Relaxed surfaces of Ga4Se3S (P3m1)

Miller indices refer to the conventional cell with roughly a = 3.7 Å, c = 15.8 Å. A slab's termination, or an adsorbate's site, needn't be the most stable one. Unless it was free, the lattice is the bulk crystal's, which may come from another functional.

A (0001) slab (4 Ga, 1 S and 3 Se atoms), relaxed in r2SCAN+rVV10 with the first 4 atoms held:
8
Lattice="3.7125 0 0 -1.8562 3.2151 0 0 0 26.6432" pbc="T T F"
Ga 0 0 10.575
Se 0 2.143 11.753
Se 0 0 15.053
Ga 1.856 1.072 16.227
Se 0 2.143 6.969
Ga 0 0 8.144
Ga 1.856 1.072 18.663
S 0 0 19.673

A (11-20) slab (24 Ga, 6 S and 18 Se atoms), relaxed in r2SCAN+rVV10:
48
Lattice="6.4302 0 0 0 15.9139 0 0 0 23.2211" pbc="T T F"
Se 2.221 2.391 6.773
Se 0.011 5.727 6.767
Se 2.223 13.526 6.786
S 6.359 10.392 7.101
Ga 0.335 1.218 7.363
Ga 4.54 6.852 7.385
Ga 0.33 14.687 7.374
Ga 4.533 9.282 7.543
Ga 3.18 1.231 8.677
Ga 0.982 6.826 8.708
Ga 3.175 14.701 8.684
Se 5.301 2.473 8.791
Se 3.092 5.563 8.791
Ga 0.981 9.278 8.802
Se 5.29 13.46 8.815
S 3.082 10.376 8.929
Se 2.113 2.363 10.644
Se 6.346 5.658 10.647
Se 2.103 13.578 10.648
Ga 6.368 1.237 10.686
Ga 4.175 6.786 10.687
Ga 4.172 9.237 10.723
S 6.321 10.235 10.708
Ga 6.362 14.709 10.691
Ga 3.153 1.237 12.535
Ga 0.96 6.786 12.534
Ga 0.957 9.237 12.498
S 3.106 10.235 12.513
Ga 3.147 14.709 12.53
Se 5.328 2.363 12.577
Se 3.131 5.658 12.574
Se 5.318 13.578 12.574
S 6.297 10.376 14.292
Se 2.086 2.473 14.43
Se 6.308 5.563 14.43
Ga 4.196 9.278 14.419
Se 2.075 13.46 14.407
Ga 6.395 1.231 14.544
Ga 4.197 6.826 14.514
Ga 6.39 14.701 14.537
Ga 1.318 9.282 15.678
Ga 1.325 6.852 15.836
Ga 3.545 14.687 15.847
Ga 3.55 1.218 15.858
S 3.144 10.392 16.12
Se 5.436 2.391 16.448
Se 5.438 13.526 16.435
Se 3.226 5.727 16.454

A (10-13) slab (32 Ga, 8 S and 24 Se atoms), relaxed in r2SCAN+rVV10 with the first 22 atoms held:
64
Lattice="3.7125 0 0 0 37.2173 0 0 0 24.938" pbc="T T F"
Ga 0 6.836 10.674
Ga 1.856 25.445 10.674
Ga 0 12.562 11.638
Ga 1.856 31.17 11.638
Se 0 16.758 11.675
Se 1.856 35.367 11.675
Se 1.856 11.001 11.945
Se 0 29.61 11.945
S 1.856 7.145 12.114
S 0 25.753 12.114
Ga 1.856 3.087 12.161
Ga 0 21.695 12.161
Se 0 1.527 12.469
Se 1.856 20.136 12.469
Ga 0 14.64 12.897
Ga 1.856 33.248 12.897
Ga 1.856 5.169 13.423
Ga 0 23.778 13.423
Ga 1.856 10.895 14.387
Se 1.856 15.092 14.425
Ga 0 29.504 14.387
Se 0 33.7 14.425
Se 0 5.692 7.076
Ga 0 16.512 7.582
Ga 1.856 35.246 7.603
Ga 1.856 7.164 7.996
Se 1.856 18.128 8.431
Se 0 36.866 8.467
Ga 0 28.48 8.776
S 0 8.481 9.003
S 1.856 26.852 8.975
Se 0 12.656 9.081
Se 1.856 31.383 9.097
Ga 0 32.963 9.145
Ga 1.856 14.232 9.164
Ga 0 4.727 9.467
Se 1.856 3.179 9.607
Se 0 21.63 9.563
Ga 1.856 23.137 9.918
Ga 1.856 16.478 10.159
Ga 0 35.183 10.15
S 0 5.605 14.768
S 1.856 24.17 14.782
Ga 0 1.48 14.96
Se 0 9.474 15.012
Ga 1.856 20.079 14.954
Se 1.856 28.076 15
Se 1.856 0.075 15.596
Ga 0 31.547 15.641
Ga 1.856 12.929 15.659
Se 0 18.702 15.657
Ga 0 3.625 16.067
Ga 1.856 22.199 16.079
Se 0 12.961 17.212
Se 1.856 31.553 17.196
S 1.856 3.82 17.445
Ga 0 10.427 17.373
Ga 1.856 29.021 17.367
S 0 22.293 17.472
Ga 0 19.932 17.919
Ga 1.856 1.328 18.107
Se 1.856 9.65 18.541
Se 0 28.241 18.53
Se 1.856 19.275 19.149

A (01-17) slab (24 Ga, 6 S and 18 Se atoms), relaxed in r2SCAN+rVV10 with the first 22 atoms held:
48
Lattice="3.7125 0 0 -1.8562 27.5636 0 0 0 27.333" pbc="T T F"
Ga 0 5.946 11.026
S 0 21.699 11.022
Ga 1.856 1.918 11.154
Ga 1.856 20.241 11.228
Ga 0 16.209 11.361
Se 0 10.126 12.539
Se 0 2.115 12.731
Ga 1.856 8.571 12.882
Se 1.856 16.407 12.938
S 1.856 24.324 12.878
Ga 0 4.543 13.01
Ga 0 22.866 13.085
Ga 1.856 18.834 13.217
Se 1.856 12.751 14.395
Se 1.856 4.74 14.588
Ga 0 11.196 14.738
S 0 26.949 14.734
Se 0 19.032 14.794
Ga 1.856 7.168 14.866
Ga 1.856 25.491 14.941
Ga 0 21.46 15.073
Se 0 7.365 16.444
Se 1.856 2.331 6.752
Ga 0 0.811 7.208
S 0 16.858 7.156
Ga 1.856 15.423 7.387
Se 0 4.835 8.821
Ga 1.856 3.239 9.07
S 1.856 19.14 9.189
Ga 0 17.664 9.354
Ga 0 0.143 9.523
Ga 1.856 14.568 9.651
Se 1.856 7.492 10.667
Se 0 13.683 10.938
Se 0 26.919 10.853
Ga 1.856 14.163 16.428
Se 0 15.583 16.359
S 0 2.03 16.517
Ga 1.856 0.785 16.631
Ga 0 9.818 16.719
Se 1.856 21.686 16.658
Ga 1.856 24.128 16.935
Se 1.856 10.179 18.245
Se 0 24.463 18.47
Ga 1.856 12.627 18.596
Ga 0 26.9 18.844
Se 0 13.268 19.847
Se 0 0.008 20.079
